Relaxed structures from a DFT study of N on O's site next to interstitial H in HfSiO4 (I41/amd)

They can include metastable forms, forms that only their symmetry keeps from distorting, and reference structures, such as a clean host or a free molecule. Many lattices were held, and may come from another functional. Learned potentials proposed many of the starting structures, and made any amorphous part.

A supercell with the defect (1 H, 30 Hf, 1 N, 119 O and 30 Si atoms), relaxed in r2SCAN:
181
Lattice="9.8718 3.2906 8.9562 3.2906 -9.8718 -8.9562 -3.2906 9.8718 -8.9562" pbc="T T T"
O -0.007 0.429 -16.754
Si -0.022 1.645 -15.677
O 1.209 -1.65 -15.261
O 1.183 1.65 -14.59
Hf 3.237 1.676 -14.159
O 3.277 -0.423 -13.762
O -0.003 3.721 -13.101
Si 3.292 -1.642 -12.687
Hf -0.016 1.646 -12.685
O 2.076 -4.935 -12.275
O 2.058 1.657 -12.259
O 4.495 1.653 -12.25
O 2.078 -1.648 -11.609
O 4.511 -1.639 -11.613
Si 3.29 -4.936 -11.195
Si 3.279 1.649 -11.183
Hf 0 4.937 -11.194
O -0.001 0.433 -10.783
O 6.578 0.427 -10.777
O -0.01 2.863 -10.779
O 6.577 2.864 -10.776
O 3.29 -6.152 -10.118
O 3.293 -3.721 -10.118
O 3.277 0.431 -10.109
O 3.278 2.864 -10.105
Hf 3.291 -8.228 -9.704
Hf 3.295 -1.645 -9.703
Si -0.002 1.647 -9.703
Si 6.577 1.646 -9.703
Hf 3.289 4.936 -9.698
O 1.225 -1.649 -9.293
O 5.369 -1.646 -9.288
O -1.215 4.939 -9.286
O 1.214 4.935 -9.287
O 5.363 4.94 -9.288
O 5.365 -4.935 -8.625
O 5.362 1.644 -8.623
O 7.793 1.645 -8.624
O 1.213 1.65 -8.623
O -1.217 8.213 -8.626
Hf 3.293 -4.936 -8.211
Si 6.583 -1.644 -8.209
Hf 3.287 1.646 -8.205
Si 0 4.936 -8.208
Si 6.579 4.936 -8.21
O 3.282 -7.012 -7.798
O 3.296 -2.862 -7.796
O 3.294 -0.431 -7.795
O 3.291 3.724 -7.794
O 3.28 6.158 -7.789
O 6.584 -2.86 -7.132
O 6.583 -0.429 -7.132
O -0.001 3.722 -7.129
O 6.575 3.72 -7.133
O 0.004 6.152 -7.13
O 6.58 6.151 -7.132
Hf 6.581 -4.934 -6.721
Si 3.298 -1.647 -6.718
Hf 0 1.644 -6.717
Hf 6.578 1.646 -6.718
Si 3.286 4.938 -6.716
Hf -0.016 8.226 -6.717
O 2.079 -4.936 -6.304
O 4.508 -4.936 -6.301
O 2.076 1.646 -6.302
O 4.505 1.644 -6.301
O 8.652 1.646 -6.303
O 4.514 8.207 -6.309
O 2.082 8.282 -6.285
O 2.086 -1.649 -5.637
O 4.513 -1.646 -5.64
O 8.659 -1.648 -5.639
O 2.072 4.932 -5.637
O 4.501 4.935 -5.638
O 8.637 4.933 -5.642
Si 3.292 -4.936 -5.224
Hf 6.584 -1.643 -5.226
Si 3.29 1.641 -5.223
Si 9.866 1.644 -5.225
Hf 0 4.935 -5.223
Hf 6.572 4.936 -5.225
Si 3.315 8.207 -5.219
O 6.584 -6.142 -4.805
O 6.584 -3.717 -4.811
O 0.011 0.432 -4.812
O 6.58 0.43 -4.809
O -0.001 2.862 -4.809
O 6.576 2.861 -4.81
O 0.005 7.016 -4.813
O 6.584 7.011 -4.81
O 3.293 -3.721 -4.145
O 9.872 -3.729 -4.147
O 3.291 0.427 -4.143
O 9.87 0.429 -4.147
O 3.29 2.856 -4.143
O 9.869 2.86 -4.147
O 3.289 6.993 -4.148
O 3.338 9.416 -4.13
Si 6.583 -4.925 -3.727
Hf 3.295 -1.647 -3.73
Hf 9.873 -1.649 -3.734
Si 0.002 1.645 -3.732
Si 6.579 1.646 -3.732
Hf 3.287 4.925 -3.729
Si 6.585 8.226 -3.732
O 5.369 -1.65 -3.321
O 1.224 -1.646 -3.312
O 7.799 -1.65 -3.32
O 1.214 4.935 -3.317
O 5.361 4.936 -3.318
O 7.789 4.938 -3.318
O 5.366 -4.933 -2.652
O 1.215 1.645 -2.652
O 5.365 1.644 -2.651
O 7.797 1.647 -2.656
O 7.799 8.231 -2.653
O 7.796 -4.932 -2.649
O 5.372 8.217 -2.65
Hf 9.871 -4.94 -2.24
Si 6.583 -1.649 -2.244
Hf 3.291 1.642 -2.232
Hf 9.876 1.646 -2.24
Si 6.575 4.937 -2.239
Hf 3.297 8.223 -2.235
O 3.301 -2.861 -1.822
O 9.878 -2.863 -1.829
O 3.295 -0.431 -1.82
O 9.874 -0.432 -1.828
O 3.293 3.717 -1.822
O 3.289 6.148 -1.825
O 6.582 -2.86 -1.159
O 6.58 -0.432 -1.172
O 6.578 3.722 -1.164
O 6.58 6.152 -1.16
O 6.579 10.301 -1.161
Si 9.877 -1.648 -0.751
Hf 6.591 1.645 -0.754
Si 3.295 -1.647 -0.742
Si 3.29 4.934 -0.747
Hf 6.583 8.227 -0.747
O 11.085 -4.936 -0.334
O 4.512 1.638 -0.314
O 2.078 1.652 -0.337
O 8.672 1.657 -0.345
O 4.508 8.226 -0.332
O 8.663 -1.654 0.326
O 4.508 -1.638 0.342
O 11.091 -1.647 0.329
O 4.505 4.934 0.332
O 8.656 4.937 0.333
Hf 6.592 -1.64 0.736
Si 9.882 1.647 0.743
Hf 6.583 4.939 0.742
Hf 6.577 11.516 0.743
Si 3.285 1.643 0.756
O 6.678 0.431 1.122
O 6.606 2.871 1.149
O 6.584 7.012 1.16
O 6.579 9.442 1.16
O 3.235 0.419 1.82
O 9.881 0.429 1.818
O 3.264 2.864 1.83
O 9.892 2.864 1.818
Hf 9.88 -1.645 2.235
Si 6.64 1.646 2.211
Si 6.583 8.227 2.238
O 5.366 4.93 2.648
O 7.798 4.937 2.654
H 5.233 0.439 3.258
N 5.353 1.46 3.3
O 7.843 1.681 3.301
O 7.797 8.228 3.317
Hf 9.887 1.647 3.734
Si 6.58 4.931 3.728
O 9.874 -0.432 4.144
O 6.562 3.706 4.795
Hf 6.579 1.637 5.225
O 8.664 1.644 5.635
O 8.655 4.928 6.299
Si 9.874 1.644 6.716
O 9.874 2.859 7.796
